Relaxed surfaces of HgSnBi2 (P4/mmm)

Miller indices refer to the conventional cell with roughly a = 3.1 Å, c = 12.4 Å. A slab's termination, or an adsorbate's site, needn't be the most stable one. Unless it was free, the lattice is the bulk crystal's, which may come from another functional.

A (001) slab (2 Bi, 1 Hg and 1 Sn atoms), relaxed in r2SCAN+rVV10 with the first 2 atoms held:
4
Lattice="3.1608 0 0 0 3.1608 0 0 0 23.7733" pbc="T T F"
Sn 0 0 10.353
Bi 0 0 13.477
Bi 0 0 7.327
Hg 0 0 16.671
